Relaxed structures from a DFT study of an interstitial N2 molecule in amorphous In-Zn oxide (In:Zn = 5:1)

They can include metastable forms and reference structures, such as a clean host or a free molecule. Learned potentials proposed many of the starting structures, and made any amorphous part.

A periodic cell (In60N2O102Zn12), relaxed in r2SCAN:
176
Lattice="13.2563 0 0 0 13.2563 0 0 0 13.2563" pbc="T T T"
In 7.965 5.559 0.02
O 3.217 12.355 0.026
O 2.373 2.019 0.067
In 1.581 8.343 0.136
In 11.922 6.199 0.152
N 10.781 3.844 0.307
O 9.89 1.306 0.382
In 0.877 3.491 0.669
O 10.768 11.893 0.713
O 7.258 7.375 0.922
O 11.393 8.178 0.927
O 3.128 9.692 0.946
In 11.842 0.584 0.955
In 3.969 5.304 1.023
O 9.772 6.098 1.024
O 0.266 9.847 1.044
In 4.153 1.163 1.129
O 0.649 13.038 1.15
O 7.756 3.631 1.159
Zn 9.303 8.174 1.217
O 2.71 6.998 1.274
In 1.777 11.289 1.378
In 6.324 11.149 1.533
O 12.978 2.237 1.87
O 4.769 3.229 1.947
O 2.299 4.292 1.918
O 12.907 5.157 1.919
In 9.204 2.228 2.146
O 5.263 12.9 2.347
Zn 1.361 5.961 2.606
In 3.59 8.506 2.601
O 5.653 9.393 2.743
O 7.948 11.778 2.665
O 10.566 0.648 2.829
O 4.766 6.524 2.775
In 12.317 8.581 2.848
In 10.064 11.735 2.815
O 2.949 1.228 2.854
In 6.546 3.709 2.969
In 6.708 7.271 2.961
O 0.916 7.777 3.046
In 0.876 0.741 3.052
In 9.605 5.802 3.127
O 8.708 7.836 3.105
O 10.64 9.778 3.077
O 10.219 3.778 3.191
O 7.511 1.877 3.308
In 12.274 3.668 3.317
O 2.552 11.103 3.315
In 3.299 3.36 3.536
O 7.565 5.404 3.58
O 12.808 12.355 3.583
In 6.941 13.226 3.79
O 11.184 7.056 4.071
In 3.78 12.783 4.062
O 2.373 5.266 4.356
O 12.932 1.868 4.467
O 5.08 4.144 4.561
O 3.182 8.329 4.652
In 9.699 8.732 4.712
In 0.89 11.181 4.673
In 11.453 0.341 4.783
In 4.09 6.399 4.819
In 6.068 9.727 4.783
O 13.04 9.333 4.942
O 5.481 11.686 4.885
O 10.223 11.979 4.901
O 1.87 13.091 4.912
Zn 1.293 7.931 4.956
O 12.575 4.575 5.204
O 5.895 7.709 5.241
O 2.279 2.708 5.254
O 8.027 9.893 5.264
O 4.805 0.894 5.453
O 7.827 0.031 5.669
O 8.123 3.646 6.037
In 11.786 6.44 6.044
In 0.905 1.202 6.124
In 1.323 4.479 6.09
O 10.583 1.705 6.24
O 9.575 6.993 6.212
In 6.191 4.466 6.254
O 0.904 6.569 6.386
In 8.945 11.409 6.406
Zn 11.67 3.305 6.516
O 10.288 9.651 6.646
In 8.493 1.761 6.737
In 3.707 2.183 6.689
O 1.199 10.735 6.702
In 5.898 12.825 6.737
O 12.653 13.031 6.658
O 4.396 5.945 6.843
In 12.398 9.738 6.955
In 8.999 5.159 7.203
O 0.096 2.763 7.292
O 11.037 4.877 7.464
O 7.082 5.877 7.47
In 5.726 7.478 7.467
O 5.167 3.276 7.614
O 12.134 7.783 7.665
O 7.266 11.568 7.745
O 2.403 0.907 7.759
O 2.454 3.8 7.801
In 2.86 10.314 7.841
In 9.164 8.226 7.886
O 4.465 11.748 7.876
O 6.922 1.018 7.976
In 11.232 0.607 8.056
O 9.949 12.123 8.223
Zn 0.517 12.291 8.168
O 7.153 8.711 8.271
In 0.772 7.092 8.418
O 4.393 8.928 8.38
O 9.46 1.468 8.719
In 3.924 4.937 8.698
O 12.526 10.805 8.774
In 1.267 2.201 9.002
O 7.754 3.681 9.042
O 1.622 8.891 9
O 9.263 6.287 9.102
In 6.121 10.392 9.083
O 12.908 0.652 9.314
In 6.064 2.381 9.32
O 1.955 11.602 9.289
In 8.195 12.958 9.283
O 13.147 5.689 9.594
O 5.373 6.211 9.645
In 3.678 12.759 9.645
In 11.143 5.439 9.68
O 2.535 6.338 9.665
O 9.639 9.098 9.665
In 10.703 10.8 9.819
In 7.372 5.602 9.949
O 5.423 0.532 10.135
O 11.035 3.416 10.228
In 3.404 8.224 10.164
O 4.652 3.616 10.284
In 9.078 2.765 10.446
O 7.606 11.244 10.405
In 0.635 10.266 10.477
O 4.545 10.877 10.48
O 2.529 0.958 10.662
O 1.278 3.328 10.689
O 10.444 12.511 10.997
Zn 12.27 13.159 11.025
O 8.091 0.989 11.103
In 1.219 5.455 11.231
Zn 12.576 2.944 11.279
O 11.925 9.689 11.258
In 9.603 7.97 11.356
Zn 4.68 5.778 11.485
O 7.701 7.024 11.545
In 3.305 2.763 11.578
O 7.805 4.148 11.631
O 10.788 6.333 11.59
O 2.231 9.402 11.625
Zn 6.289 0.309 11.842
O 0.32 11.907 11.761
O 4.502 7.782 11.87
Zn 7.674 10.521 12.151
O 12.729 1.305 12.339
O 3.041 4.851 12.293
In 1.506 0.248 12.419
O 0.415 7.014 12.425
In 4.002 10.448 12.414
O 13.009 4.433 12.501
In 9.197 12.974 12.597
O 5.242 1.786 12.708
N 10.193 3.449 12.727
Zn 6.227 7.971 12.678
O 9.224 9.454 12.845
Zn 6.443 3.275 12.925
O 5.697 5.164 13.081
O 5.993 9.966 13.078
O 7.254 12.355 13.092
In 11.649 10.102 13.245

A periodic cell (In60N2O102Zn12), relaxed in HSE06:
176
Lattice="13.2563 0 0 0 13.2563 0 0 0 13.2563" pbc="T T T"
In 7.964 5.553 0.016
O 3.192 12.3 0.004
O 2.383 2.02 0.064
In 11.93 6.214 0.141
In 1.587 8.337 0.154
N 10.781 3.832 0.305
O 9.909 1.29 0.401
In 0.877 3.494 0.681
O 10.793 11.874 0.729
O 7.255 7.351 0.909
O 11.399 8.199 0.935
In 11.858 0.576 0.968
In 3.959 5.296 1.017
O 9.779 6.105 1.003
O 3.137 9.67 0.963
O 0.295 9.852 1.023
In 4.174 1.227 1.159
O 7.762 3.644 1.169
Zn 9.3 8.174 1.19
O 0.657 13.032 1.165
O 2.723 6.993 1.287
In 1.796 11.284 1.377
In 6.336 11.17 1.527
O 12.994 2.232 1.873
O 2.31 4.283 1.917
O 12.906 5.135 1.909
O 4.782 3.252 1.974
In 9.213 2.223 2.144
O 5.278 12.916 2.347
Zn 1.359 5.951 2.605
In 3.655 8.476 2.575
O 5.686 9.394 2.737
O 7.95 11.783 2.668
O 10.572 0.641 2.826
O 4.795 6.527 2.782
In 10.065 11.735 2.821
O 2.961 1.249 2.857
In 6.729 7.266 2.941
In 12.287 8.576 2.869
In 6.568 3.717 2.98
O 0.848 7.74 3.045
In 0.887 0.743 3.055
In 9.615 5.805 3.093
O 8.713 7.848 3.089
O 10.651 9.793 3.132
O 10.226 3.782 3.165
O 7.514 1.873 3.281
In 12.273 3.664 3.31
O 2.543 11.166 3.315
In 3.315 3.387 3.553
O 7.593 5.414 3.554
O 12.817 12.376 3.61
In 6.955 13.228 3.788
O 11.154 7.048 4.086
In 3.783 12.804 4.063
O 2.404 5.272 4.358
O 12.92 1.877 4.453
O 5.117 4.147 4.567
O 3.176 8.313 4.593
In 9.681 8.727 4.718
In 0.905 11.214 4.686
In 11.449 0.349 4.778
In 4.105 6.417 4.826
In 6.086 9.743 4.766
Zn 1.292 7.935 4.934
O 13.068 9.366 4.947
O 5.479 11.689 4.881
O 10.186 12.023 4.897
O 1.87 13.13 4.908
O 2.277 2.727 5.246
O 12.58 4.588 5.188
O 5.871 7.751 5.27
O 8.03 9.896 5.268
O 4.772 0.875 5.491
O 7.801 0.054 5.672
In 11.786 6.438 6.039
In 0.875 1.225 6.106
O 8.108 3.642 6.084
In 1.326 4.49 6.076
O 10.573 1.702 6.245
O 9.563 7.027 6.231
In 6.17 4.437 6.293
O 0.923 6.564 6.388
In 8.946 11.411 6.404
Zn 11.659 3.316 6.506
O 10.29 9.662 6.644
In 3.664 2.165 6.695
O 1.232 10.753 6.702
In 5.894 12.82 6.739
O 12.647 13.044 6.65
In 8.486 1.756 6.758
O 4.405 5.941 6.845
In 12.401 9.748 6.941
In 8.989 5.196 7.177
O 0.088 2.785 7.273
O 11.016 4.895 7.44
O 7.069 5.867 7.466
In 5.727 7.475 7.467
O 5.132 3.239 7.609
O 12.162 7.794 7.617
O 2.334 0.922 7.74
O 7.264 11.558 7.724
O 2.44 3.812 7.786
In 9.149 8.251 7.889
In 2.868 10.325 7.86
O 4.476 11.752 7.912
In 11.218 0.585 8.042
O 6.918 0.996 7.993
O 9.941 12.113 8.234
Zn 0.534 12.303 8.162
O 7.144 8.706 8.283
In 0.771 7.099 8.408
O 4.387 8.922 8.384
O 9.457 1.454 8.713
In 3.904 4.929 8.695
O 12.538 10.803 8.757
In 1.229 2.212 8.976
O 1.625 8.889 9.002
O 7.694 3.645 9.076
O 9.247 6.263 9.101
In 6.111 10.396 9.07
O 12.881 0.664 9.298
In 6.022 2.354 9.316
O 1.969 11.602 9.296
In 8.19 12.944 9.279
O 13.122 5.739 9.607
O 5.371 6.159 9.647
In 11.128 5.438 9.684
O 2.526 6.335 9.666
O 9.688 9.078 9.659
In 3.696 12.726 9.714
In 10.733 10.788 9.818
In 7.364 5.574 9.952
O 5.424 0.524 10.165
O 11.004 3.43 10.244
In 3.391 8.218 10.16
O 4.599 3.577 10.263
In 9.057 2.755 10.428
O 7.585 11.238 10.381
In 0.656 10.276 10.479
O 4.549 10.854 10.497
O 2.53 0.94 10.675
O 1.251 3.323 10.659
O 10.465 12.473 11.012
Zn 12.286 13.157 11.02
O 8.127 0.969 11.102
In 1.199 5.453 11.224
Zn 12.556 2.936 11.294
In 9.575 7.954 11.343
O 11.964 9.716 11.262
Zn 4.657 5.776 11.483
O 7.696 7.003 11.534
In 3.252 2.764 11.556
O 7.811 4.15 11.641
O 10.804 6.361 11.582
O 2.229 9.378 11.632
O 0.346 11.919 11.744
O 4.509 7.784 11.844
Zn 6.324 0.323 11.864
Zn 7.664 10.526 12.136
O 12.728 1.292 12.349
O 3.017 4.844 12.284
In 1.517 0.238 12.437
In 3.993 10.418 12.422
O 13.019 4.424 12.504
O 0.435 6.992 12.461
In 9.233 12.977 12.593
O 5.276 1.771 12.749
N 10.184 3.454 12.734
Zn 6.231 7.971 12.666
O 9.201 9.427 12.815
Zn 6.443 3.287 12.937
O 5.672 5.162 13.081
O 5.985 9.98 13.092
O 7.308 12.339 13.088
In 11.69 10.106 13.242
